Relaxed structures from a DFT study of an adlayer of NO on Si-terminated hexagonal MoSi2(10-11)

They can include metastable forms and reference structures, such as a clean host or a free molecule. Learned potentials proposed many of the starting structures, and made any amorphous part.

A slab (Mo18NOSi42), relaxed in rev-vdW-DF2 with the first 27 atoms held:
62
Lattice="10.3614 0 0 -1.1248 10.3002 0 0 0 22.5" pbc="T T F"
Si 4.466 0.665 6
Si 9.451 2.389 6.018
Si 7.545 4.098 6
Si 2.169 5.822 6.018
Si 0.262 7.532 6
Si 5.248 9.255 6.018
Si 1.502 1.751 6.596
Si 4.58 5.184 6.596
Si 7.659 8.617 6.596
Si 7.383 1.099 7.139
Mo 5.476 2.832 7.148
Si 0.1 4.532 7.139
Mo 8.555 6.265 7.148
Si 3.179 7.965 7.139
Mo 1.273 9.699 7.148
Mo 9.818 0.487 7.717
Mo 2.536 3.92 7.717
Mo 5.614 7.354 7.717
Si 3.408 1.566 8.296
Mo 8.417 3.292 8.287
Si 6.487 4.999 8.296
Mo 1.134 6.726 8.287
Si -0.796 8.433 8.296
Mo 4.213 10.159 8.287
Si 0.491 2.657 8.839
Si 3.57 6.09 8.839
Si 6.649 9.524 8.839
Si 1.394 0.373 9.371
Si 6.367 2.11 9.427
Si 4.48 3.802 9.361
Si 9.435 5.523 9.426
Si 7.549 7.235 9.355
Si 2.159 8.971 9.438
Si 8.766 1.477 10.072
Si 1.5 4.915 10.118
Si 4.547 8.351 10.081
Mo 2.344 2.546 10.465
Mo 5.422 5.997 10.481
Mo 8.501 9.417 10.473
Si 4.27 0.844 10.595
Si 7.365 4.279 10.59
Si 0.071 7.695 10.596
Mo 6.7 0.21 11.156
Mo 9.832 3.608 11.238
Mo 2.512 7.098 11.16
Mo 5.264 3.05 11.605
Mo 8.3 6.507 11.592
Mo 1.057 9.928 11.623
Si 0.28 1.219 11.81
Si 3.475 4.734 11.831
Si 6.481 8.19 11.803
Si 7.673 2.411 12.239
Si 0.169 5.779 12.257
Si 3.463 9.31 12.253
Si 8.758 0.027 12.848
Si 3.194 1.77 12.846
Si 6.306 5.144 12.839
Si 9.362 8.609 12.826
Si 1.417 3.372 12.895
Si 4.693 6.977 12.852
O 1.611 6.167 13.142
N 2.403 4.859 13.295

A slab (Mo18NOSi42), relaxed in rev-vdW-DF2 with the first 27 atoms held:
62
Lattice="10.3614 0 0 -1.1248 10.3002 0 0 0 22.5" pbc="T T F"
Si 4.466 0.665 6
Si 9.451 2.389 6.018
Si 7.545 4.098 6
Si 2.169 5.822 6.018
Si 0.262 7.532 6
Si 5.248 9.255 6.018
Si 1.502 1.751 6.596
Si 4.58 5.184 6.596
Si 7.659 8.617 6.596
Si 7.383 1.099 7.139
Mo 5.476 2.832 7.148
Si 0.1 4.532 7.139
Mo 8.555 6.265 7.148
Si 3.179 7.965 7.139
Mo 1.273 9.699 7.148
Mo 9.818 0.487 7.717
Mo 2.536 3.92 7.717
Mo 5.614 7.354 7.717
Si 3.408 1.566 8.296
Mo 8.417 3.292 8.287
Si 6.487 4.999 8.296
Mo 1.134 6.726 8.287
Si -0.796 8.433 8.296
Mo 4.213 10.159 8.287
Si 0.491 2.657 8.839
Si 3.57 6.09 8.839
Si 6.649 9.524 8.839
Si 1.393 0.372 9.367
Si 6.354 2.104 9.43
Si 4.458 3.812 9.374
Si 9.441 5.544 9.422
Si 7.545 7.237 9.376
Si 2.162 8.972 9.426
Si 8.786 1.467 10.047
Si 1.487 4.922 10.083
Si 4.567 8.339 10.08
Mo 2.348 2.564 10.469
Mo 5.429 5.979 10.505
Mo 8.499 9.424 10.48
Si 4.276 0.847 10.577
Si 7.364 4.251 10.611
Si 0.076 7.71 10.583
Mo 9.801 3.643 11.148
Mo 6.71 0.183 11.171
Mo 2.506 7.085 11.177
Mo 5.249 3.03 11.649
Mo 8.352 6.499 11.614
Mo 1.046 9.926 11.603
Si 0.293 1.287 11.83
Si 3.377 4.732 11.825
Si 6.461 8.151 11.84
Si 0.392 5.842 12.228
Si 3.459 9.319 12.226
Si 7.697 2.282 12.295
Si 8.786 0.001 12.844
Si 3.176 1.687 12.826
Si 1.531 3.46 12.824
Si 4.536 6.908 12.832
Si 9.395 8.608 12.832
Si 6.437 5.513 13
N 6.191 3.748 13.331
O 7.406 3.117 13.78

A slab (Mo18NOSi42), relaxed in rev-vdW-DF2 with the first 27 atoms held:
62
Lattice="10.3614 0 0 -1.1248 10.3002 0 0 0 22.5" pbc="T T F"
Si 4.466 0.665 6
Si 9.451 2.389 6.018
Si 7.545 4.098 6
Si 2.169 5.822 6.018
Si 0.262 7.532 6
Si 5.248 9.255 6.018
Si 1.502 1.751 6.596
Si 4.58 5.184 6.596
Si 7.659 8.617 6.596
Si 7.383 1.099 7.139
Mo 5.476 2.832 7.148
Si 0.1 4.532 7.139
Mo 8.555 6.265 7.148
Si 3.179 7.965 7.139
Mo 1.273 9.699 7.148
Mo 9.818 0.487 7.717
Mo 2.536 3.92 7.717
Mo 5.614 7.354 7.717
Si 3.408 1.566 8.296
Mo 8.417 3.292 8.287
Si 6.487 4.999 8.296
Mo 1.134 6.726 8.287
Si -0.796 8.433 8.296
Mo 4.213 10.159 8.287
Si 0.491 2.657 8.839
Si 3.57 6.09 8.839
Si 6.649 9.524 8.839
Si 1.373 0.36 9.364
Si 6.338 2.111 9.416
Si 4.468 3.812 9.358
Si 9.455 5.545 9.405
Si 7.551 7.232 9.372
Si 2.156 8.944 9.437
Si 8.731 1.486 10.128
Si 1.502 4.92 10.068
Si 4.574 8.356 10.155
Mo 2.33 2.553 10.475
Mo 5.436 5.979 10.485
Si 4.216 0.807 10.557
Si 7.352 4.251 10.555
Si 0.1 7.699 10.579
Mo 8.42 9.415 10.559
Mo 9.784 3.65 11.133
Mo 6.59 0.246 11.307
Mo 2.583 7.04 11.281
Mo 5.246 3.053 11.591
Mo 8.399 6.41 11.583
Mo 1.001 9.92 11.598
Si 0.32 1.363 11.758
Si 3.356 4.641 11.801
Si 6.592 8.075 11.88
Si 0.448 5.813 12.235
Si 7.699 2.527 12.282
Si 3.242 9.25 12.402
Si 3.188 1.747 12.829
Si 6.339 5.05 12.808
Si -0.881 8.416 12.825
Si 1.444 3.441 12.858
Si 4.636 6.729 12.948
N 4.656 10.149 12.911
Si 9.241 0.047 13.078
O 5.758 7.953 13.343

A slab (Mo18N2O2Si42), relaxed in rev-vdW-DF2 with the first 27 atoms held:
64
Lattice="10.3614 0 0 -1.1248 10.3002 0 0 0 22.5" pbc="T T F"
Si 4.466 0.665 6
Si 9.451 2.389 6.018
Si 7.545 4.098 6
Si 2.169 5.822 6.018
Si 0.262 7.532 6
Si 5.248 9.255 6.018
Si 1.502 1.751 6.596
Si 4.58 5.184 6.596
Si 7.659 8.617 6.596
Si 7.383 1.099 7.139
Mo 5.476 2.832 7.148
Si 0.1 4.532 7.139
Mo 8.555 6.265 7.148
Si 3.179 7.965 7.139
Mo 1.273 9.699 7.148
Mo 9.818 0.487 7.717
Mo 2.536 3.92 7.717
Mo 5.614 7.354 7.717
Si 3.408 1.566 8.296
Mo 8.417 3.292 8.287
Si 6.487 4.999 8.296
Mo 1.134 6.726 8.287
Si -0.796 8.433 8.296
Mo 4.213 10.159 8.287
Si 0.491 2.657 8.839
Si 3.57 6.09 8.839
Si 6.649 9.524 8.839
Si 4.472 3.801 9.35
Si 1.398 0.367 9.363
Si 6.361 2.091 9.419
Si 9.428 5.534 9.44
Si 7.534 7.241 9.361
Si 2.163 8.981 9.414
Si 1.489 4.897 10.039
Si 8.794 1.47 10.117
Si 4.564 8.345 10.064
Mo 2.345 2.561 10.485
Mo 5.429 5.987 10.47
Mo 8.511 9.394 10.496
Si 4.295 0.846 10.578
Si 7.358 4.269 10.587
Si 0.081 7.683 10.595
Mo 2.509 7.092 11.131
Mo 6.761 0.192 11.229
Mo 9.801 3.644 11.173
Mo 5.217 3.071 11.581
Mo 1.071 9.925 11.607
Mo 8.325 6.489 11.651
Si 0.401 1.314 11.846
Si 3.392 4.765 11.798
Si 6.407 8.1 11.799
Si 7.455 2.369 12.228
Si 3.488 9.272 12.229
Si 0.418 5.754 12.295
Si 3.255 1.7 12.843
Si 6.243 5.127 12.832
Si 1.639 3.516 12.867
Si 4.59 6.894 12.854
Si -0.853 8.92 12.938
Si 7.528 10.25 12.92
O 8.892 2.738 13.131
N 9.669 1.43 13.311
N 9.269 7.179 13.357
O 0.133 6.548 13.795

A slab (Mo18N2O2Si42), relaxed in rev-vdW-DF2 with the first 27 atoms held:
64
Lattice="10.3614 0 0 -1.1248 10.3002 0 0 0 22.5" pbc="T T F"
Si 4.466 0.665 6
Si 9.451 2.389 6.018
Si 7.545 4.098 6
Si 2.169 5.822 6.018
Si 0.262 7.532 6
Si 5.248 9.255 6.018
Si 1.502 1.751 6.596
Si 4.58 5.184 6.596
Si 7.659 8.617 6.596
Si 7.383 1.099 7.139
Mo 5.476 2.832 7.148
Si 0.1 4.532 7.139
Mo 8.555 6.265 7.148
Si 3.179 7.965 7.139
Mo 1.273 9.699 7.148
Mo 9.818 0.487 7.717
Mo 2.536 3.92 7.717
Mo 5.614 7.354 7.717
Si 3.408 1.566 8.296
Mo 8.417 3.292 8.287
Si 6.487 4.999 8.296
Mo 1.134 6.726 8.287
Si -0.796 8.433 8.296
Mo 4.213 10.159 8.287
Si 0.491 2.657 8.839
Si 3.57 6.09 8.839
Si 6.649 9.524 8.839
Si 4.481 3.798 9.338
Si 1.401 0.372 9.359
Si 6.358 2.092 9.421
Si 9.433 5.519 9.434
Si 7.554 7.234 9.351
Si 2.158 8.981 9.434
Si 8.777 1.481 10.117
Si 1.484 4.92 10.108
Si 4.537 8.341 10.064
Mo 2.351 2.557 10.458
Mo 5.422 5.986 10.48
Mo 8.502 9.407 10.467
Si 4.279 0.843 10.592
Si 7.364 4.26 10.6
Si 0.064 7.701 10.598
Mo 2.497 7.111 11.137
Mo 6.738 0.185 11.208
Mo 9.844 3.644 11.236
Mo 5.218 3.07 11.583
Mo 8.311 6.507 11.596
Mo 1.057 9.931 11.612
Si 6.444 8.117 11.746
Si 0.328 1.239 11.83
Si 3.467 4.772 11.772
Si 7.415 2.32 12.273
Si 0.189 5.818 12.264
Si 3.467 9.306 12.263
Si 6.297 5.138 12.848
Si 9.327 8.637 12.849
Si 3.201 1.746 12.865
Si 1.509 3.408 12.878
Si 4.702 6.974 12.884
Si 7.517 10.207 12.927
O 1.642 6.2 13.14
O 8.848 2.688 13.166
N 9.636 1.384 13.319
N 2.466 4.912 13.278

A slab (Mo18N2O2Si42), relaxed in rev-vdW-DF2 with the first 27 atoms held:
64
Lattice="10.3614 0 0 -1.1248 10.3002 0 0 0 22.5" pbc="T T F"
Si 4.466 0.665 6
Si 9.451 2.389 6.018
Si 7.545 4.098 6
Si 2.169 5.822 6.018
Si 0.262 7.532 6
Si 5.248 9.255 6.018
Si 1.502 1.751 6.596
Si 4.58 5.184 6.596
Si 7.659 8.617 6.596
Si 7.383 1.099 7.139
Mo 5.476 2.832 7.148
Si 0.1 4.532 7.139
Mo 8.555 6.265 7.148
Si 3.179 7.965 7.139
Mo 1.273 9.699 7.148
Mo 9.818 0.487 7.717
Mo 2.536 3.92 7.717
Mo 5.614 7.354 7.717
Si 3.408 1.566 8.296
Mo 8.417 3.292 8.287
Si 6.487 4.999 8.296
Mo 1.134 6.726 8.287
Si -0.796 8.433 8.296
Mo 4.213 10.159 8.287
Si 0.491 2.657 8.839
Si 3.57 6.09 8.839
Si 6.649 9.524 8.839
Si 1.385 0.365 9.357
Si 6.365 2.102 9.434
Si 4.474 3.803 9.363
Si 9.437 5.535 9.426
Si 7.554 7.234 9.358
Si 2.15 8.963 9.416
Si 1.5 4.892 10.031
Si 8.758 1.472 10.075
Si 4.57 8.354 10.101
Mo 2.338 2.547 10.479
Mo 5.435 5.987 10.462
Mo 8.499 9.412 10.526
Si 4.284 0.829 10.591
Si 7.351 4.276 10.572
Si 0.096 7.686 10.61
Mo 6.726 0.243 11.168
Mo 9.779 3.628 11.152
Mo 2.569 7.052 11.196
Mo 5.251 3.068 11.611
Mo 8.326 6.456 11.63
Mo 1.046 9.955 11.59
Si 0.317 1.319 11.814
Si 3.322 4.647 11.805
Si 6.515 8.176 11.762
Si 7.66 2.495 12.254
Si 0.415 5.712 12.315
Si 3.244 9.196 12.274
Si 3.217 1.754 12.831
Si 6.236 5.144 12.849
Si 8.85 0.17 12.852
Si 1.465 3.435 12.869
Si 4.499 6.803 12.882
Si -0.813 8.966 13.014
O 4.691 9.586 13.146
N 9.264 7.211 13.292
N 5.5 8.286 13.267
O 0.072 6.543 13.798

A slab (Mo18N2O2Si42), relaxed in rev-vdW-DF2 with the first 27 atoms held:
64
Lattice="10.3614 0 0 -1.1248 10.3002 0 0 0 22.5" pbc="T T F"
Si 4.466 0.665 6
Si 9.451 2.389 6.018
Si 7.545 4.098 6
Si 2.169 5.822 6.018
Si 0.262 7.532 6
Si 5.248 9.255 6.018
Si 1.502 1.751 6.596
Si 4.58 5.184 6.596
Si 7.659 8.617 6.596
Si 7.383 1.099 7.139
Mo 5.476 2.832 7.148
Si 0.1 4.532 7.139
Mo 8.555 6.265 7.148
Si 3.179 7.965 7.139
Mo 1.273 9.699 7.148
Mo 9.818 0.487 7.717
Mo 2.536 3.92 7.717
Mo 5.614 7.354 7.717
Si 3.408 1.566 8.296
Mo 8.417 3.292 8.287
Si 6.487 4.999 8.296
Mo 1.134 6.726 8.287
Si -0.796 8.433 8.296
Mo 4.213 10.159 8.287
Si 0.491 2.657 8.839
Si 3.57 6.09 8.839
Si 6.649 9.524 8.839
Si 1.414 0.347 9.349
Si 6.348 2.101 9.428
Si 4.475 3.793 9.362
Si 9.417 5.585 9.418
Si 7.522 7.242 9.377
Si 2.158 8.967 9.419
Si 1.483 4.89 10.021
Si 8.734 1.458 10.079
Si 4.545 8.347 10.056
Mo 2.303 2.545 10.539
Mo 5.434 5.98 10.476
Mo 8.513 9.413 10.517
Si 4.28 0.835 10.604
Si 0.093 7.667 10.619
Si 7.366 4.245 10.651
Mo 9.803 3.627 11.009
Mo 2.515 7.027 11.138
Mo 6.714 0.173 11.185
Si 0.34 1.185 11.642
Mo 5.253 3.042 11.612
Mo 1.099 9.899 11.618
Si 3.434 4.719 11.713
Mo 8.348 6.491 11.677
Si 6.32 8.006 11.81
Si 3.494 9.239 12.24
Si 7.611 2.33 12.282
Si 0.51 5.65 12.344
N -0.263 2.438 12.789
Si 3.272 1.74 12.865
Si 6.226 5.109 12.865
Si 4.497 6.814 12.88
Si 7.334 9.823 12.918
Si 1.332 3.383 13.007
Si -0.815 8.921 12.964
N 9.316 7.153 13.346
O 8.828 2.34 13.551
O 0.151 6.526 13.797

A slab (Mo18N3O3Si42), relaxed in rev-vdW-DF2 with the first 27 atoms held:
66
Lattice="10.3614 0 0 -1.1248 10.3002 0 0 0 22.5" pbc="T T F"
Si 4.466 0.665 6
Si 9.451 2.389 6.018
Si 7.545 4.098 6
Si 2.169 5.822 6.018
Si 0.262 7.532 6
Si 5.248 9.255 6.018
Si 1.502 1.751 6.596
Si 4.58 5.184 6.596
Si 7.659 8.617 6.596
Si 7.383 1.099 7.139
Mo 5.476 2.832 7.148
Si 0.1 4.532 7.139
Mo 8.555 6.265 7.148
Si 3.179 7.965 7.139
Mo 1.273 9.699 7.148
Mo 9.818 0.487 7.717
Mo 2.536 3.92 7.717
Mo 5.614 7.354 7.717
Si 3.408 1.566 8.296
Mo 8.417 3.292 8.287
Si 6.487 4.999 8.296
Mo 1.134 6.726 8.287
Si -0.796 8.433 8.296
Mo 4.213 10.159 8.287
Si 0.491 2.657 8.839
Si 3.57 6.09 8.839
Si 6.649 9.524 8.839
Si 1.395 0.362 9.345
Si 4.477 3.796 9.344
Si 7.55 7.231 9.343
Si 6.362 2.086 9.425
Si 9.429 5.536 9.434
Si 2.15 8.966 9.412
Si 1.478 4.885 10.021
Si 8.781 1.471 10.108
Si 4.559 8.348 10.088
Mo 2.344 2.55 10.483
Mo 5.441 5.979 10.464
Mo 8.504 9.395 10.511
Si 4.296 0.824 10.592
Si 7.352 4.268 10.581
Si 0.091 7.68 10.595
Mo 6.774 0.229 11.234
Mo 9.787 3.651 11.153
Mo 2.555 7.056 11.17
Mo 5.231 3.072 11.583
Mo 8.32 6.477 11.626
Mo 1.038 9.953 11.593
Si 3.351 4.68 11.733
Si 6.455 8.123 11.741
Si 0.397 1.345 11.798
Si 7.473 2.414 12.239
Si 0.413 5.755 12.321
Si 3.199 9.154 12.303
Si 3.249 1.71 12.845
Si 8.733 0.014 12.92
Si 1.635 3.52 12.894
Si 6.215 5.142 12.861
Si 4.454 6.77 12.914
Si -0.819 8.954 12.978
O 8.921 2.789 13.126
O 4.646 9.535 13.162
N 9.728 1.499 13.302
N 9.24 7.217 13.318
N 5.465 8.25 13.273
O 0.063 6.553 13.813

A slab (Mo18N3O3Si42), relaxed in rev-vdW-DF2 with the first 27 atoms held:
66
Lattice="10.3614 0 0 -1.1248 10.3002 0 0 0 22.5" pbc="T T F"
Si 4.466 0.665 6
Si 9.451 2.389 6.018
Si 7.545 4.098 6
Si 2.169 5.822 6.018
Si 0.262 7.532 6
Si 5.248 9.255 6.018
Si 1.502 1.751 6.596
Si 4.58 5.184 6.596
Si 7.659 8.617 6.596
Si 7.383 1.099 7.139
Mo 5.476 2.832 7.148
Si 0.1 4.532 7.139
Mo 8.555 6.265 7.148
Si 3.179 7.965 7.139
Mo 1.273 9.699 7.148
Mo 9.818 0.487 7.717
Mo 2.536 3.92 7.717
Mo 5.614 7.354 7.717
Si 3.408 1.566 8.296
Mo 8.417 3.292 8.287
Si 6.487 4.999 8.296
Mo 1.134 6.726 8.287
Si -0.796 8.433 8.296
Mo 4.213 10.159 8.287
Si 0.491 2.657 8.839
Si 3.57 6.09 8.839
Si 6.649 9.524 8.839
Si 4.469 3.797 9.348
Si 1.391 0.368 9.364
Si 6.361 2.098 9.41
Si 9.432 5.534 9.442
Si 7.533 7.236 9.35
Si 2.15 8.976 9.418
Si 1.495 4.882 10.031
Si 4.578 8.321 10.012
Si 8.792 1.473 10.101
Mo 2.35 2.544 10.521
Mo 5.434 5.984 10.471
Mo 8.514 9.392 10.489
Si 4.307 0.827 10.599
Si 7.371 4.276 10.584
Si 0.09 7.682 10.587
Mo 2.52 7.066 11.115
Mo 6.779 0.201 11.191
Mo 9.816 3.655 11.189
Mo 5.248 3.094 11.579
Mo 1.051 9.896 11.642
Mo 8.323 6.508 11.654
Si 0.362 1.302 11.802
Si 3.38 4.753 11.802
Si 6.367 8.092 11.784
Si 7.458 2.357 12.235
Si 0.429 5.805 12.302
Si 3.517 9.132 12.294
Si 6.262 5.152 12.846
Si 1.579 3.55 12.855
Si 4.558 6.857 12.866
Si -0.92 8.854 12.915
Si 7.503 10.243 12.928
Si 3.428 2.093 13.018
O 8.884 2.723 13.144
N 3.154 0.34 13.304
N 9.668 1.412 13.294
N 9.234 7.129 13.397
O 0.106 6.51 13.835
O 3.205 9.97 13.779

A slab (Mo18N3O3Si42), relaxed in rev-vdW-DF2 with the first 27 atoms held:
66
Lattice="10.3614 0 0 -1.1248 10.3002 0 0 0 22.5" pbc="T T F"
Si 4.466 0.665 6
Si 9.451 2.389 6.018
Si 7.545 4.098 6
Si 2.169 5.822 6.018
Si 0.262 7.532 6
Si 5.248 9.255 6.018
Si 1.502 1.751 6.596
Si 4.58 5.184 6.596
Si 7.659 8.617 6.596
Si 7.383 1.099 7.139
Mo 5.476 2.832 7.148
Si 0.1 4.532 7.139
Mo 8.555 6.265 7.148
Si 3.179 7.965 7.139
Mo 1.273 9.699 7.148
Mo 9.818 0.487 7.717
Mo 2.536 3.92 7.717
Mo 5.614 7.354 7.717
Si 3.408 1.566 8.296
Mo 8.417 3.292 8.287
Si 6.487 4.999 8.296
Mo 1.134 6.726 8.287
Si -0.796 8.433 8.296
Mo 4.213 10.159 8.287
Si 0.491 2.657 8.839
Si 3.57 6.09 8.839
Si 6.649 9.524 8.839
Si 1.406 0.366 9.336
Si 4.485 3.798 9.335
Si 7.564 7.232 9.335
Si 6.352 2.091 9.427
Si 9.43 5.524 9.426
Si 2.147 8.958 9.425
Si 8.757 1.479 10.093
Si 1.473 4.912 10.092
Si 4.552 8.346 10.091
Mo 2.352 2.546 10.464
Mo 5.43 5.98 10.465
Mo 8.508 9.412 10.465
Si 4.278 0.832 10.594
Si 7.357 4.266 10.594
Si 0.074 7.699 10.595
Mo 6.745 0.214 11.216
Mo 9.825 3.646 11.217
Mo 2.542 7.08 11.216
Mo 5.231 3.081 11.593
Mo 8.31 6.513 11.592
Mo 1.027 9.947 11.592
Si 0.318 1.26 11.741
Si 3.396 4.693 11.738
Si 6.474 8.126 11.735
Si 7.439 2.355 12.272
Si 0.157 5.789 12.272
Si 3.237 9.223 12.27
Si 3.199 1.739 12.87
Si 1.478 3.368 12.911
Si 6.28 5.173 12.87
Si 4.558 6.801 12.91
Si 9.358 8.606 12.87
Si 7.635 10.233 12.911
O 8.885 2.713 13.154
O 1.604 6.147 13.153
O 4.683 9.58 13.154
N 9.72 1.435 13.287
N 2.438 4.869 13.286
N 5.519 8.303 13.285

A slab (Mo18N3O3Si42), relaxed in rev-vdW-DF2 with the first 27 atoms held:
66
Lattice="10.3614 0 0 -1.1248 10.3002 0 0 0 22.5" pbc="T T F"
Si 4.466 0.665 6
Si 9.451 2.389 6.018
Si 7.545 4.098 6
Si 2.169 5.822 6.018
Si 0.262 7.532 6
Si 5.248 9.255 6.018
Si 1.502 1.751 6.596
Si 4.58 5.184 6.596
Si 7.659 8.617 6.596
Si 7.383 1.099 7.139
Mo 5.476 2.832 7.148
Si 0.1 4.532 7.139
Mo 8.555 6.265 7.148
Si 3.179 7.965 7.139
Mo 1.273 9.699 7.148
Mo 9.818 0.487 7.717
Mo 2.536 3.92 7.717
Mo 5.614 7.354 7.717
Si 3.408 1.566 8.296
Mo 8.417 3.292 8.287
Si 6.487 4.999 8.296
Mo 1.134 6.726 8.287
Si -0.796 8.433 8.296
Mo 4.213 10.159 8.287
Si 0.491 2.657 8.839
Si 3.57 6.09 8.839
Si 6.649 9.524 8.839
Si 1.392 0.361 9.343
Si 4.477 3.799 9.345
Si 7.551 7.236 9.342
Si 6.351 2.083 9.431
Si 9.425 5.538 9.435
Si 2.153 8.971 9.414
Si 1.472 4.885 10.013
Si 8.785 1.474 10.117
Si 4.551 8.343 10.086
Mo 2.344 2.552 10.481
Mo 5.442 5.984 10.467
Mo 8.514 9.405 10.494
Si 4.29 0.821 10.601
Si 7.349 4.264 10.582
Si 0.086 7.681 10.589
Mo 9.786 3.654 11.153
Mo 2.547 7.052 11.156
Mo 6.771 0.182 11.273
Mo 5.219 3.078 11.587
Mo 8.324 6.479 11.638
Mo 1.038 9.956 11.589
Si 3.321 4.665 11.722
Si 6.474 8.108 11.73
Si 0.403 1.35 11.803
Si 7.466 2.394 12.239
Si 0.426 5.754 12.313
Si 3.159 9.131 12.388
Si 3.242 1.709 12.848
Si 8.75 0.006 12.907
Si 1.614 3.51 12.897
Si 6.232 5.146 12.857
Si 4.435 6.714 12.882
Si -0.818 8.949 12.977
O 8.916 2.785 13.12
N 4.695 9.6 13.087
N 9.726 1.499 13.305
N 9.254 7.208 13.331
O 5.443 8.231 13.254
O 0.089 6.555 13.806

A slab (Mo18N5O5Si42), relaxed in rev-vdW-DF2 with the first 27 atoms held:
70
Lattice="10.3614 0 0 -1.1248 10.3002 0 0 0 22.5" pbc="T T F"
Si 4.466 0.665 6
Si 9.451 2.389 6.018
Si 7.545 4.098 6
Si 2.169 5.822 6.018
Si 0.262 7.532 6
Si 5.248 9.255 6.018
Si 1.502 1.751 6.596
Si 4.58 5.184 6.596
Si 7.659 8.617 6.596
Si 7.383 1.099 7.139
Mo 5.476 2.832 7.148
Si 0.1 4.532 7.139
Mo 8.555 6.265 7.148
Si 3.179 7.965 7.139
Mo 1.273 9.699 7.148
Mo 9.818 0.487 7.717
Mo 2.536 3.92 7.717
Mo 5.614 7.354 7.717
Si 3.408 1.566 8.296
Mo 8.417 3.292 8.287
Si 6.487 4.999 8.296
Mo 1.134 6.726 8.287
Si -0.796 8.433 8.296
Mo 4.213 10.159 8.287
Si 0.491 2.657 8.839
Si 3.57 6.09 8.839
Si 6.649 9.524 8.839
Si 1.386 0.352 9.363
Si 6.341 2.092 9.391
Si 9.464 5.52 9.403
Si 7.54 7.223 9.378
Si 2.152 8.989 9.421
Si 4.431 3.831 9.484
Si 1.539 4.865 10.008
Si 4.516 8.283 9.962
Si 8.78 1.455 10.07
Mo 2.334 2.477 10.528
Si 7.403 4.219 10.489
Si 0.078 7.664 10.488
Mo 8.547 9.383 10.481
Si 4.336 0.798 10.602
Mo 5.5 5.987 10.554
Mo 2.457 7.041 11.062
Mo 6.794 0.167 11.208
Mo 9.815 3.677 11.151
Mo 8.332 6.517 11.641
Mo 1.101 9.863 11.636
Si 0.353 1.254 11.716
Mo 5.319 3.043 11.696
Si 6.294 8.139 11.818
Si 0.184 5.924 12.226
Si 7.5 2.325 12.283
Si 3.571 9.119 12.387
Si 1.647 3.953 12.516
Si 6.6 5.001 12.745
Si 4.359 6.803 12.671
Si 3.29 1.981 12.812
Si -0.768 8.517 12.766
Si 7.511 10.293 12.844
O 1.728 5.727 12.925
N 9.751 1.352 13.246
O 8.952 2.667 13.162
N 3.118 0.32 13.347
O 7.242 7.779 13.312
Si 4.156 4.1 13.553
N 8.091 8.884 13.798
O 3.163 9.95 13.845
N 2.604 3.35 13.859
O 5.965 5.593 14.245
N 4.471 5.739 14.152

A slab (Mo18N5O5Si42), relaxed in rev-vdW-DF2 with the first 27 atoms held:
70
Lattice="10.3614 0 0 -1.1248 10.3002 0 0 0 22.5" pbc="T T F"
Si 4.466 0.665 6
Si 9.451 2.389 6.018
Si 7.545 4.098 6
Si 2.169 5.822 6.018
Si 0.262 7.532 6
Si 5.248 9.255 6.018
Si 1.502 1.751 6.596
Si 4.58 5.184 6.596
Si 7.659 8.617 6.596
Si 7.383 1.099 7.139
Mo 5.476 2.832 7.148
Si 0.1 4.532 7.139
Mo 8.555 6.265 7.148
Si 3.179 7.965 7.139
Mo 1.273 9.699 7.148
Mo 9.818 0.487 7.717
Mo 2.536 3.92 7.717
Mo 5.614 7.354 7.717
Si 3.408 1.566 8.296
Mo 8.417 3.292 8.287
Si 6.487 4.999 8.296
Mo 1.134 6.726 8.287
Si -0.796 8.433 8.296
Mo 4.213 10.159 8.287
Si 0.491 2.657 8.839
Si 3.57 6.09 8.839
Si 6.649 9.524 8.839
Si 1.382 0.369 9.364
Si 6.342 2.095 9.39
Si 4.446 3.813 9.362
Si 9.484 5.516 9.417
Si 7.549 7.21 9.393
Si 2.138 8.992 9.404
Si 1.552 4.865 10.013
Si 4.522 8.305 9.952
Si 8.786 1.441 10.089
Mo 2.333 2.499 10.509
Si 7.409 4.233 10.484
Si 0.1 7.656 10.539
Si 4.3 0.84 10.576
Mo 5.466 5.952 10.56
Mo 8.529 9.324 10.583
Mo 2.528 7.058 11.039
Mo 9.835 3.651 11.132
Mo 6.752 0.214 11.198
Mo 5.239 3.074 11.539
Mo 1.065 9.893 11.634
Mo 8.349 6.343 11.674
Si 6.256 8.12 11.744
Si 0.346 1.286 11.784
Si 7.443 2.474 12.238
Si 3.58 4.865 12.315
Si 0.687 5.784 12.252
Si 3.481 9.257 12.315
Si 1.565 3.561 12.803
Si 6.508 4.923 12.824
Si 4.333 7.115 12.784
Si 8.463 0.136 12.884
N 8.359 8.976 12.913
Si 3.422 2.172 12.999
N -0.484 6.741 13.149
O 7.413 7.834 13.073
O 8.889 2.721 13.181
N 3.133 0.445 13.273
N 9.654 1.394 13.287
Si -0.275 8.525 13.277
O 3.128 10.037 13.822
N 4.232 5.73 13.861
O 5.616 5.372 14.212
O -0.435 7.391 14.547
